Relaxed structures from a DFT study of one H2 molecule in amorphous Ta2O5

They can include metastable forms, forms that only their symmetry keeps from distorting, and reference structures, such as a clean host or a free molecule. Many lattices were held, and may come from another functional. Learned potentials proposed many of the starting structures, and made any amorphous part.

A cell of the film with one added H2 (2 H, 75 O and 30 Ta atoms), relaxed in r2SCAN+rVV10:
107
Lattice="10.9757 0.3254 0.1783 0.3258 10.6961 0.3065 0.1779 0.3026 11.4036" pbc="T T T"
Ta 8.616 6.403 0.325
O 10.564 2.435 0.407
O 1.115 4.442 0.413
O 1.526 10.522 0.371
O 7.219 2.184 0.593
Ta 4.296 6.016 0.761
O 10.372 6.811 1.111
O 3.392 4.56 1.399
O 2.321 7.079 1.411
O 7.541 7.605 1.448
O 6.631 10.234 1.351
Ta 0.404 0.722 1.553
O 9.331 0.829 1.645
H 10.056 9.241 1.567
O 4.716 1.62 1.706
O 7.956 5.112 1.737
O 1.681 2.039 1.794
Ta 6.012 8.606 1.94
O 4.081 9.068 2.137
Ta 1.787 3.88 2.231
H 10.19 8.98 2.251
O 5.1 6.552 2.512
Ta 2.475 8.365 2.855
O 1.558 9.97 2.887
O 11.03 4.825 2.97
O 6.812 1.147 3.443
O 3.347 3.113 3.398
Ta 8.673 1.049 3.49
Ta 5.1 2.072 3.512
O 8.719 3.022 3.542
O 6.103 3.677 3.467
Ta 7.823 4.623 3.488
O 0.755 7.423 3.525
O 10.747 1.378 3.618
O 2.132 5.147 3.779
O 6.139 8.647 3.877
Ta 0.24 5.822 4.23
O 9.199 5.927 4.258
O 9.064 9.86 4.264
O 3.364 7.737 4.368
O 4.72 0.258 4.64
Ta 4.968 6.631 4.589
O 1.238 2.731 4.701
O 6.833 5.943 4.721
Ta 2.762 3.797 5.214
Ta 0.27 1.137 5.367
O 9.134 1.108 5.434
O 4.381 2.504 5.353
O 4.131 5.212 5.415
Ta 6.097 9.383 5.709
O 2.085 0.597 5.894
O 1.031 5.104 5.933
O 10.296 7.179 6.033
O 8.508 4.336 6.122
Ta 8.392 6.35 6.149
O 5.315 7.675 6.099
O 7.926 8.318 6.058
O 11.221 10.164 6.14
Ta 9.376 9.845 6.173
Ta 3.84 0.93 6.446
O 7.35 10.659 6.474
O 10.632 2.537 6.923
O 2.872 3.088 7.061
O 4.848 9.879 7.143
O 6.946 6.23 7.425
O 8.169 2.121 7.597
Ta 0.33 6.104 7.578
O 2.3 6.577 7.585
O 5.335 1.671 7.713
Ta 9.292 3.692 7.791
O 9.383 5.841 7.83
Ta 6.991 0.79 8.064
O 10.87 8.231 8.246
O 9.103 10.219 8.17
O 3.13 0.944 8.374
O 11.16 4.498 8.474
O 4.718 4.622 8.468
Ta 3.468 2.854 8.933
O 7.654 4.136 8.942
Ta 3.451 6.036 8.9
O 0.704 10.57 8.869
O 5.004 7.211 8.988
O 6.672 9.668 9.043
Ta 6.503 5.534 9.111
O 2.489 4.412 9.515
O 9.785 2.855 9.64
O 3.258 9.274 9.57
Ta 10.265 9.474 9.594
O 0.687 6.073 9.688
O 1.786 2.195 9.849
O 7.206 1.254 9.944
Ta 5.13 9.087 9.878
Ta 2.148 10.809 9.921
Ta 0.356 3.893 10.259
O 7.544 6.55 10.294
O 4.705 2.609 10.357
O 9.283 8.249 10.557
O 0.88 8.619 10.607
O 3.117 6.666 10.684
O 5.059 10.719 10.887
O 9.772 10.887 10.901
O 9.745 5.114 10.966
O 5.466 5.367 10.976
Ta 9 1.895 11.132
Ta 1.152 6.937 11.356
Ta 5.785 1.459 11.463
O 5.368 8.136 11.561

A cell of the film with one added H2 (2 H, 75 O and 30 Ta atoms), relaxed in r2SCAN+rVV10:
107
Lattice="10.9757 0.3254 0.1783 0.3258 10.6961 0.3065 0.1779 0.3026 11.4036" pbc="T T T"
Ta 8.614 6.437 0.321
O 10.542 2.442 0.443
O 1.096 4.474 0.424
O 1.527 10.528 0.376
O 7.234 2.156 0.617
Ta 4.291 6.019 0.759
O 10.358 6.903 1.126
O 3.38 4.564 1.384
O 2.31 7.079 1.417
O 7.536 7.626 1.441
O 6.614 10.237 1.365
Ta 0.41 0.723 1.562
O 9.358 0.726 1.634
O 4.71 1.624 1.702
O 7.943 5.129 1.723
O 1.681 2.052 1.795
Ta 5.996 8.608 1.945
O 4.067 9.064 2.145
Ta 1.78 3.892 2.232
O 5.099 6.546 2.509
Ta 2.462 8.355 2.867
O 1.541 9.961 2.893
O 11.014 4.823 2.972
O 3.34 3.137 3.39
O 6.092 3.674 3.447
Ta 8.667 1.035 3.469
O 6.803 1.148 3.453
Ta 5.088 2.075 3.505
O 8.704 3.011 3.493
Ta 7.82 4.623 3.465
O 0.739 7.426 3.524
O 10.735 1.387 3.617
O 2.113 5.15 3.784
O 6.13 8.625 3.882
O 9.181 5.942 4.238
O 9.046 9.846 4.248
Ta 11.195 6.152 4.403
O 3.359 7.719 4.37
Ta 4.968 6.616 4.588
O 1.229 2.715 4.716
O 6.83 5.916 4.729
O 5.042 10.928 4.951
Ta 2.735 3.796 5.218
O 4.309 2.458 5.333
Ta 0.255 1.122 5.374
O 9.115 1.103 5.415
O 4.126 5.194 5.406
Ta 6.086 9.368 5.712
O 2.065 0.576 5.91
O 1.009 5.101 5.932
O 10.284 7.18 6.032
O 8.61 4.34 6.114
Ta 8.394 6.341 6.149
O 5.313 7.652 6.101
O 7.919 8.307 6.053
O 11.205 10.153 6.121
Ta 9.358 9.833 6.151
H 5.877 3.823 6.331
H 6.576 3.576 6.352
Ta 3.826 0.897 6.454
O 7.342 10.644 6.473
O 10.632 2.503 6.951
O 2.87 3.118 7.078
O 4.832 9.845 7.149
O 6.952 6.218 7.425
O 8.166 2.133 7.604
Ta 0.326 6.108 7.578
O 2.304 6.555 7.583
O 5.334 1.62 7.697
Ta 9.315 3.693 7.811
O 9.386 5.853 7.849
Ta 7.004 0.781 8.062
O 10.899 8.242 8.228
O 9.104 10.218 8.153
O 3.114 0.951 8.381
O 11.165 4.496 8.488
O 4.712 4.622 8.488
Ta 3.443 2.859 8.944
Ta 3.446 6.036 8.913
O 0.706 10.579 8.853
O 7.67 4.145 8.95
O 5.005 7.209 8.989
O 6.679 9.663 9.048
Ta 6.504 5.531 9.116
O 2.482 4.417 9.548
O 3.262 9.279 9.564
Ta 10.275 9.48 9.57
O 9.789 2.863 9.667
O 0.683 6.086 9.692
O 7.2 1.258 9.947
O 1.769 2.197 9.864
Ta 5.133 9.083 9.873
Ta 2.14 10.802 9.924
Ta 0.348 3.905 10.279
O 7.531 6.56 10.301
O 4.703 2.604 10.351
O 9.291 8.242 10.518
O 0.894 8.643 10.593
O 3.11 6.687 10.688
O 5.063 10.716 10.886
O 9.768 10.881 10.873
O 9.747 5.141 10.985
O 5.461 5.366 10.976
Ta 9.006 1.876 11.145
Ta 1.139 6.961 11.359
Ta 5.783 1.454 11.456
O 5.361 8.139 11.563

A cell of the film with one added H2 (2 H, 75 O and 30 Ta atoms), relaxed in r2SCAN+rVV10:
107
Lattice="10.9757 0.3254 0.1783 0.3258 10.6961 0.3065 0.1779 0.3026 11.4036" pbc="T T T"
Ta 8.599 6.435 0.34
O 1.538 10.571 0.337
O 10.529 2.442 0.426
O 1.087 4.471 0.423
O 7.231 2.175 0.61
Ta 4.273 6.027 0.748
O 10.345 6.895 1.141
O 3.378 4.548 1.337
O 2.304 7.031 1.427
O 7.505 7.625 1.449
O 6.582 10.241 1.366
Ta 0.378 0.719 1.527
O 9.336 0.737 1.632
O 4.735 1.664 1.688
O 1.661 2.049 1.788
O 7.935 5.131 1.752
Ta 5.969 8.613 1.952
Ta 1.797 3.885 2.232
O 4.031 9.065 2.153
O 5.067 6.552 2.505
O 1.404 9.857 2.77
Ta 2.43 8.319 2.853
O 11.027 4.808 2.973
H 2.785 0.94 3.159
O 6.82 1.138 3.427
O 3.387 3.193 3.373
H 3.099 0.354 3.497
Ta 8.68 1.022 3.484
Ta 5.098 2.058 3.509
O 8.724 2.997 3.507
O 6.109 3.648 3.496
Ta 7.822 4.603 3.49
O 0.722 7.401 3.534
O 10.766 1.36 3.611
O 2.12 5.156 3.783
O 6.107 8.632 3.896
O 9.189 5.899 4.264
O 9.062 9.833 4.267
Ta 11.198 6.125 4.413
O 3.337 7.728 4.381
Ta 4.954 6.635 4.588
O 1.283 2.693 4.679
O 6.821 5.934 4.714
O 5.141 10.936 5.028
Ta 2.761 3.806 5.213
O 4.322 2.464 5.329
Ta 0.29 1.12 5.363
O 9.153 1.087 5.425
O 4.139 5.204 5.415
Ta 6.122 9.345 5.747
O 2.1 0.587 5.941
O 1.018 5.084 5.937
O 10.283 7.168 6.035
O 8.493 4.316 6.125
Ta 8.379 6.325 6.149
O 5.297 7.652 6.116
O 7.928 8.294 6.062
O 11.246 10.15 6.119
Ta 9.4 9.816 6.168
Ta 3.869 0.906 6.48
O 7.392 10.628 6.488
O 10.648 2.553 6.895
O 2.883 3.13 7.074
O 4.876 9.852 7.201
O 6.937 6.223 7.425
O 8.21 2.1 7.611
Ta 0.32 6.103 7.576
O 2.286 6.578 7.589
O 5.389 1.652 7.669
Ta 9.303 3.683 7.79
O 9.376 5.827 7.828
Ta 7.026 0.768 8.06
O 10.876 8.231 8.234
O 9.131 10.206 8.161
O 3.165 0.984 8.399
O 11.159 4.501 8.484
O 4.71 4.643 8.47
Ta 3.445 2.907 8.941
O 7.645 4.13 8.935
Ta 3.455 6.07 8.901
O 0.711 10.578 8.851
O 5.012 7.234 8.983
Ta 6.505 5.532 9.116
O 6.711 9.667 9.079
O 2.482 4.459 9.54
O 3.259 9.3 9.554
Ta 10.282 9.472 9.596
O 9.777 2.876 9.651
O 0.643 6.081 9.7
O 1.761 2.236 9.833
O 7.21 1.268 9.949
Ta 5.133 9.103 9.864
Ta 2.156 10.839 9.899
O 4.71 2.629 10.339
Ta 0.329 3.917 10.272
O 7.541 6.554 10.302
O 9.282 8.25 10.545
O 0.888 8.627 10.608
O 3.097 6.713 10.673
O 5.058 10.739 10.873
O 9.772 10.889 10.874
O 9.725 5.133 11.002
O 5.449 5.389 10.956
Ta 8.989 1.888 11.129
Ta 5.782 1.472 11.443
Ta 1.121 6.939 11.363
O 5.338 8.16 11.56

A cell of the film with one added H2 (2 H, 75 O and 30 Ta atoms), relaxed in r2SCAN+rVV10:
107
Lattice="10.9757 0.3254 0.1783 0.3258 10.6961 0.3065 0.1779 0.3026 11.4036" pbc="T T T"
O 10.553 2.375 0.342
Ta 8.585 6.329 0.337
O 1.057 4.412 0.391
O 7.264 2.126 0.54
Ta 4.187 6.018 0.662
O 10.314 6.841 1.125
H 6.149 4.447 1.162
H 5.511 4.075 1.277
O 3.325 4.53 1.269
O 6.625 10.203 1.254
O 2.332 7.005 1.372
O 7.485 7.556 1.392
Ta 0.428 0.67 1.461
O 9.38 0.667 1.55
O 4.778 1.645 1.633
O 1.701 1.998 1.722
Ta 5.976 8.591 1.85
O 8.026 5.096 1.852
O 4.059 9.065 2.05
Ta 1.775 3.829 2.205
O 5.019 6.552 2.421
Ta 2.488 8.314 2.806
O 1.543 9.901 2.781
O 11.029 4.798 2.953
O 6.839 1.06 3.341
O 3.419 3.134 3.311
Ta 8.696 0.943 3.38
O 10.777 1.321 3.525
Ta 5.136 2.028 3.468
O 8.781 2.908 3.472
O 0.76 7.416 3.464
O 6.195 3.593 3.569
Ta 7.917 4.527 3.591
O 2.147 5.14 3.71
O 6.128 8.629 3.79
Ta 0.264 5.82 4.187
O 9.242 5.938 4.243
O 9.118 9.776 4.198
O 3.383 7.747 4.332
O 1.291 2.708 4.549
Ta 5.001 6.62 4.497
O 6.854 5.95 4.677
O 5.064 10.947 4.869
Ta 2.789 3.794 5.145
O 9.162 1.049 5.341
Ta 0.294 1.116 5.253
O 4.371 2.48 5.293
O 4.158 5.199 5.316
Ta 6.113 9.361 5.625
O 2.096 0.594 5.817
O 1.055 5.089 5.879
O 8.482 4.316 5.999
O 10.327 7.197 6.007
O 5.338 7.662 6.02
O 7.936 8.301 5.978
Ta 8.418 6.37 6.099
Ta 9.424 9.812 6.111
O 11.268 10.151 6.083
Ta 3.85 0.913 6.386
O 7.371 10.629 6.393
O 10.65 2.566 6.777
O 2.852 3.099 6.99
O 4.86 9.864 7.06
O 6.986 6.274 7.399
O 8.215 2.069 7.502
Ta 0.357 6.069 7.545
O 5.37 1.64 7.612
O 2.299 6.518 7.617
Ta 9.3 3.651 7.692
O 9.399 5.776 7.738
Ta 7.008 0.754 7.977
O 9.103 10.146 8.098
O 10.896 8.184 8.22
O 3.14 0.966 8.298
O 4.722 4.593 8.278
O 11.169 4.461 8.425
O 7.63 4.085 8.821
O 5.008 7.286 8.837
O 0.661 10.523 8.826
Ta 3.461 2.885 8.857
Ta 3.533 6.028 8.892
Ta 6.488 5.481 9.012
O 6.666 9.671 8.992
O 2.516 4.423 9.506
O 3.232 9.299 9.485
O 9.77 2.828 9.557
Ta 10.218 9.388 9.567
O 0.592 6.006 9.684
O 1.762 2.207 9.764
Ta 5.103 9.083 9.791
Ta 2.129 10.833 9.819
O 7.199 1.261 9.857
Ta 0.329 3.871 10.213
O 4.724 2.611 10.261
O 7.425 6.338 10.404
O 9.209 8.117 10.459
O 5.091 5.444 10.582
O 3.018 6.772 10.598
O 0.799 8.56 10.59
O 5.04 10.722 10.822
O 9.707 10.812 10.821
O 9.698 5.037 10.98
Ta 9.007 1.84 11.052
Ta 1.084 6.886 11.33
Ta 5.786 1.436 11.368
O 5.335 8.112 11.467
O 1.722 10.791 11.673

A cell of the film with one added H2 (2 H, 75 O and 30 Ta atoms), relaxed in r2SCAN+rVV10:
107
Lattice="11.6248 -0.4066 0.183 -0.3969 11.5827 -0.0749 0.1841 -0.0758 10.8159" pbc="T T T"
O 0.374 11.254 0.135
O 4.264 -0.14 0.373
O 11.074 4.921 0.413
O 0.51 7.668 0.353
Ta 4.909 7.605 0.505
H 7.635 1.655 0.613
O 7.241 4.043 0.595
O 4.282 4.058 0.84
O 9.75 9.32 0.93
H 7.417 1.161 1.141
O 1.565 3.879 1.148
O 5.769 6.036 1.053
O 3.073 7.326 1.115
Ta 10.743 -0.362 1.213
Ta 10.296 7.625 1.268
O 3.224 1.941 1.421
O 11.207 1.517 1.515
O 9.388 3.582 1.466
Ta 11.367 3.359 1.738
O 2.215 9.925 1.695
O 9.014 6.389 2.047
Ta 1.652 8.166 2.1
O 5.228 8.546 2.1
Ta 3.466 0.061 2.193
O 5.905 2.6 2.407
Ta 7.642 3.237 2.378
O 7.242 10.87 2.424
Ta 4.139 3.282 2.721
O 11.36 7.983 2.772
O 1.504 6.326 2.971
O 9.913 10.992 2.969
O 4.486 10.855 3.054
O 2.01 0.401 3.389
O 8.481 1.858 3.388
O 7.583 8.342 3.425
Ta 6.032 9.709 3.355
O 11.462 3.734 3.513
O 7.651 4.671 3.486
O 4.157 1.597 3.739
O 4.751 4.737 3.769
Ta 8.762 0.09 3.924
O 2.466 3.419 3.865
Ta 8.033 6.594 3.864
O 1.886 8.783 4.005
Ta 1.429 5.045 4.274
O 6.992 10.829 4.901
Ta 2.672 1.367 5.019
O 6.513 6.424 5.013
O 9.442 6.562 5.044
O 5.479 8.967 5.074
O 2.879 5.728 5.282
O 9.841 0.5 5.392
O 0.956 2.041 5.493
Ta 4.805 5.697 5.52
O 0.158 5.478 5.605
Ta 1.262 9.546 5.566
O 2.239 11.219 5.717
O 11.287 10.341 6.078
O 8.586 9.221 6.249
O 3.899 2.041 6.411
O 11.388 7.917 6.352
Ta 6.662 9.499 6.521
O 5.143 4.334 6.644
Ta 11.169 0.832 6.713
Ta 10.416 6.033 6.701
O 7.035 2.336 6.752
O 2.384 8.745 6.799
O 9.06 4.743 6.992
O 4.479 7.006 6.952
O 10.166 2.32 7.264
Ta 10.139 9.242 7.375
O 7.093 11.036 7.503
Ta 5.32 2.571 7.613
O 4.928 9.738 7.633
O 9.526 7.352 7.843
O 6.882 7.976 7.787
O 10.095 -0.38 7.913
O 0.881 0.921 7.919
Ta 8.473 3.08 7.855
Ta 3.687 8.229 8.075
O 11.52 5.684 8.379
O 0.043 9.917 8.497
O 5.245 0.936 8.6
O 6.731 3.678 8.779
O 2.795 10.485 8.816
O 8.365 1.559 9.061
O 2.327 7.268 9.052
O 8.899 9.351 9.103
Ta 1.162 11.312 9.123
Ta 8.537 -0.284 9.187
O 4.407 3.442 9.266
Ta 7.981 7.623 9.264
O 9.468 3.862 9.431
Ta 4.737 10.849 9.471
O 1.948 4.539 9.608
O 4.92 6.224 9.621
Ta 0.973 6.125 9.676
O 2.353 1.539 9.833
O 7.612 5.748 9.787
O 4.44 8.819 9.88
O 6.538 10.796 10.054
Ta 5.81 4.732 10.264
O 9.723 6.792 10.377
Ta 2.946 3.087 10.577
O 6.898 8.168 10.648
O 9.683 0.015 10.776
Ta 9.142 4.915 10.849

A cell of the film with one added H2 (2 H, 75 O and 30 Ta atoms), relaxed in r2SCAN+rVV10:
107
Lattice="11.6248 -0.4066 0.183 -0.3969 11.5827 -0.0749 0.1841 -0.0758 10.8159" pbc="T T T"
O 0.316 11.295 0.106
O 4.259 -0.146 0.377
O 11.061 4.922 0.413
O 0.506 7.669 0.354
Ta 4.916 7.604 0.505
O 7.243 4.028 0.587
O 4.283 4.067 0.86
O 9.745 9.302 0.916
O 1.53 3.826 1.12
O 5.776 6.034 1.06
O 3.069 7.349 1.099
Ta 10.706 -0.375 1.249
Ta 10.291 7.612 1.271
O 3.246 1.939 1.424
O 9.378 3.533 1.418
O 11.184 1.463 1.692
Ta 11.346 3.322 1.734
O 2.182 9.943 1.68
O 9.006 6.369 2.044
Ta 1.646 8.175 2.089
O 5.22 8.523 2.116
Ta 3.467 0.055 2.193
O 5.942 2.536 2.33
Ta 7.654 3.242 2.375
O 7.22 10.837 2.436
Ta 4.19 3.261 2.731
O 11.352 7.974 2.775
O 1.523 6.336 2.948
O 9.88 10.895 3.002
O 4.461 10.826 3.072
O 8.492 1.819 3.31
O 2.014 0.423 3.385
O 7.576 8.324 3.438
Ta 6.016 9.689 3.37
O 11.45 3.791 3.485
O 7.665 4.651 3.509
O 4.181 1.592 3.75
O 2.479 3.435 3.829
O 4.814 4.677 3.811
Ta 8.748 0.064 3.919
Ta 8.043 6.585 3.873
O 1.877 8.799 3.994
Ta 1.442 5.055 4.248
O 6.973 10.834 4.914
Ta 2.67 1.377 5.016
O 6.534 6.405 5.035
O 9.46 6.572 5.041
O 5.486 8.946 5.097
O 2.907 5.748 5.233
O 9.828 0.521 5.383
O 0.953 2.058 5.482
Ta 4.818 5.704 5.54
O 0.185 5.504 5.593
Ta 1.254 9.556 5.559
O 2.229 11.232 5.711
O 11.272 10.349 6.072
O 8.587 9.24 6.258
O 3.899 2.054 6.408
O 11.389 7.928 6.355
Ta 6.663 9.513 6.538
Ta 11.165 0.835 6.7
O 7.028 2.342 6.737
O 5.119 4.351 6.682
Ta 10.436 6.041 6.703
O 2.387 8.76 6.783
O 9.074 4.748 6.966
O 4.47 7.014 6.967
O 10.172 2.328 7.258
Ta 10.137 9.254 7.382
O 7.102 11.044 7.532
Ta 5.319 2.574 7.614
O 4.927 9.755 7.635
Ta 8.468 3.093 7.832
O 9.531 7.36 7.844
O 6.887 7.988 7.799
O 10.109 -0.358 7.94
O 0.911 0.911 7.886
Ta 3.674 8.249 8.078
O 11.528 5.671 8.38
O 0.051 9.915 8.488
O 5.24 0.939 8.598
O 6.739 3.692 8.764
O 2.795 10.473 8.827
O 2.312 7.295 9.05
O 8.384 1.582 9.053
O 8.902 9.37 9.114
Ta 1.162 11.315 9.114
Ta 8.541 -0.257 9.217
O 4.427 3.434 9.284
Ta 7.99 7.637 9.274
O 9.453 3.898 9.4
Ta 4.743 10.854 9.476
O 1.995 4.571 9.63
O 4.915 6.219 9.633
Ta 0.98 6.125 9.683
O 2.371 1.538 9.827
H 0.083 2.565 9.753
O 7.604 5.76 9.794
H 11.033 2.476 9.862
O 4.454 8.822 9.877
O 6.537 10.824 10.074
Ta 5.815 4.731 10.266
O 9.719 6.796 10.373
Ta 2.965 3.077 10.593
O 6.902 8.177 10.657
Ta 9.138 4.919 10.842
O 9.608 0.057 10.867

A cell of the film with one added H2 (2 H, 75 O and 30 Ta atoms), relaxed in r2SCAN+rVV10:
107
Lattice="11.6248 -0.4066 0.183 -0.3969 11.5827 -0.0749 0.1841 -0.0758 10.8159" pbc="T T T"
O 0.353 11.277 0.124
O 3.824 11.419 0.285
O 11.071 4.937 0.42
O 0.53 7.661 0.356
Ta 4.921 7.611 0.494
O 7.246 4.03 0.584
O 4.289 4.048 0.835
O 5.77 6.034 1.05
O 9.8 9.304 0.974
O 1.559 3.882 1.128
O 3.09 7.329 1.133
Ta 10.731 -0.361 1.235
Ta 10.302 7.588 1.27
O 3.224 1.929 1.41
O 11.208 1.517 1.519
O 9.385 3.579 1.457
Ta 11.366 3.359 1.727
O 2.174 9.906 1.695
O 8.981 6.381 2.038
Ta 1.655 8.142 2.116
O 5.268 8.571 2.069
Ta 3.45 0.042 2.182
O 5.939 2.543 2.331
Ta 7.645 3.267 2.378
O 7.27 10.883 2.418
Ta 4.168 3.233 2.705
O 11.361 7.827 2.804
O 4.475 10.834 3.028
O 9.937 10.996 2.997
O 1.659 6.316 3.082
O 8.502 1.869 3.334
Ta 6.056 9.738 3.335
O 2.008 0.408 3.388
O 7.583 8.358 3.431
O 11.466 3.746 3.5
O 7.624 4.675 3.507
O 4.186 1.564 3.727
O 2.465 3.352 3.81
O 4.755 4.668 3.794
H 3.949 7.006 3.831
Ta 8.775 0.116 3.923
Ta 8.011 6.607 3.869
O 1.84 8.837 4.006
Ta 1.438 4.979 4.307
H 4.18 7.567 4.285
O 6.999 10.872 4.897
Ta 2.674 1.393 5.002
O 6.492 6.428 5.004
O 9.418 6.579 5.05
O 5.487 9.024 5.067
O 9.837 0.552 5.395
O 0.963 2.079 5.507
O 2.851 5.452 5.463
Ta 4.789 5.664 5.529
O 0.124 5.493 5.576
Ta 1.239 9.581 5.577
O 2.216 11.255 5.728
O 11.262 10.372 6.083
O 8.582 9.252 6.25
O 3.921 2.071 6.383
O 11.371 7.944 6.354
Ta 6.665 9.534 6.523
Ta 11.175 0.85 6.722
O 5.229 4.351 6.679
Ta 10.409 6.049 6.693
O 7.053 2.322 6.76
O 2.378 8.755 6.783
O 4.456 7.019 6.916
O 9.056 4.757 7
O 10.181 2.34 7.28
Ta 10.126 9.265 7.388
O 7.087 11.054 7.528
Ta 5.332 2.573 7.608
O 4.92 9.752 7.628
O 9.518 7.373 7.843
O 6.875 7.997 7.779
O 10.089 -0.353 7.938
O 0.885 0.93 7.921
Ta 8.48 3.087 7.86
Ta 3.68 8.24 8.058
O 11.52 5.701 8.368
O 0.043 9.929 8.489
O 5.227 0.939 8.599
O 6.743 3.665 8.793
O 2.786 10.471 8.808
O 2.33 7.271 9.041
O 8.385 1.575 9.08
O 8.894 9.365 9.116
Ta 1.165 11.319 9.124
Ta 8.53 -0.263 9.223
Ta 7.978 7.628 9.248
O 4.408 3.451 9.256
O 9.487 3.876 9.427
Ta 4.729 10.85 9.464
O 1.946 4.543 9.596
O 4.929 6.224 9.613
Ta 0.976 6.13 9.664
O 2.366 1.542 9.822
O 7.613 5.753 9.78
O 4.441 8.813 9.867
O 6.519 10.819 10.073
Ta 5.813 4.729 10.258
O 9.727 6.796 10.374
Ta 2.951 3.091 10.568
O 6.903 8.174 10.637
Ta 9.14 4.918 10.842
O 9.61 0.016 10.858

A cell of the film with one added H2 (2 H, 75 O and 30 Ta atoms), relaxed in r2SCAN+rVV10:
107
Lattice="11.6248 -0.4066 0.183 -0.3969 11.5827 -0.0749 0.1841 -0.0758 10.8159" pbc="T T T"
O 0.319 11.269 0.107
O 4.255 -0.142 0.363
O 11.077 4.911 0.424
O 0.491 7.685 0.356
Ta 4.91 7.597 0.503
O 7.252 4.016 0.584
O 4.293 4.063 0.865
O 9.71 9.327 0.924
O 5.78 6.031 1.055
O 3.065 7.339 1.108
Ta 10.705 -0.355 1.221
O 1.558 3.845 1.173
Ta 10.272 7.64 1.276
O 3.248 1.937 1.424
O 11.192 1.511 1.546
O 9.386 3.573 1.464
O 2.2 9.935 1.677
Ta 11.365 3.353 1.76
O 9.012 6.386 2.059
Ta 1.638 8.177 2.086
O 5.226 8.51 2.116
Ta 3.478 0.051 2.183
O 5.944 2.533 2.333
Ta 7.651 3.256 2.382
O 7.239 10.823 2.429
Ta 4.192 3.255 2.734
O 11.345 8.02 2.765
O 1.448 6.321 2.905
O 9.909 10.976 2.982
O 4.478 10.825 3.056
O 8.487 1.831 3.319
O 2.022 0.407 3.372
O 7.586 8.327 3.448
Ta 6.021 9.682 3.366
O 11.468 3.729 3.536
O 7.656 4.665 3.515
O 4.182 1.58 3.743
O 4.841 4.668 3.805
Ta 8.742 0.073 3.909
O 2.502 3.444 3.865
Ta 8.053 6.589 3.884
O 1.871 8.776 3.994
Ta 1.45 5.072 4.242
O 6.969 10.827 4.904
Ta 2.672 1.357 5.008
O 2.936 5.845 5.134
O 6.546 6.41 5.055
O 9.469 6.569 5.05
O 5.481 8.938 5.089
O 9.797 0.492 5.398
O 0.933 1.995 5.436
Ta 4.825 5.709 5.521
O 0.203 5.54 5.584
Ta 1.254 9.542 5.559
O 2.233 11.212 5.703
O 11.273 10.339 6.071
O 8.585 9.226 6.257
O 3.898 2.026 6.406
O 11.39 7.923 6.367
Ta 6.664 9.504 6.528
Ta 11.155 0.822 6.691
O 7.027 2.357 6.734
O 5.069 4.341 6.668
Ta 10.444 6.039 6.715
O 2.387 8.748 6.785
O 9.082 4.748 6.98
O 4.47 6.994 6.972
H 2.248 3.816 7.084
H 1.568 4.116 7.138
O 10.169 2.325 7.243
Ta 10.136 9.249 7.386
O 7.091 11.037 7.517
Ta 5.317 2.576 7.61
O 4.921 9.744 7.629
Ta 8.475 3.087 7.837
O 6.882 7.981 7.799
O 10.099 -0.369 7.934
O 0.891 0.928 7.887
O 9.534 7.355 7.852
Ta 3.681 8.236 8.073
O 11.536 5.657 8.383
O 0.048 9.926 8.487
O 5.245 0.94 8.594
O 6.732 3.697 8.759
O 2.788 10.5 8.816
O 8.362 1.573 9.041
O 2.31 7.3 9.056
O 8.896 9.361 9.113
Ta 1.155 11.332 9.112
Ta 8.53 -0.266 9.207
O 4.417 3.427 9.289
Ta 7.984 7.628 9.271
O 9.476 3.866 9.415
Ta 4.736 10.853 9.463
O 4.916 6.213 9.632
O 1.992 4.595 9.689
Ta 0.975 6.146 9.7
O 2.329 1.559 9.841
O 7.617 5.75 9.796
O 4.445 8.818 9.876
O 6.529 10.81 10.064
Ta 5.816 4.725 10.267
O 9.732 6.787 10.382
Ta 2.957 3.084 10.61
O 6.897 8.169 10.654
O 9.598 0.059 10.842
Ta 9.152 4.905 10.84
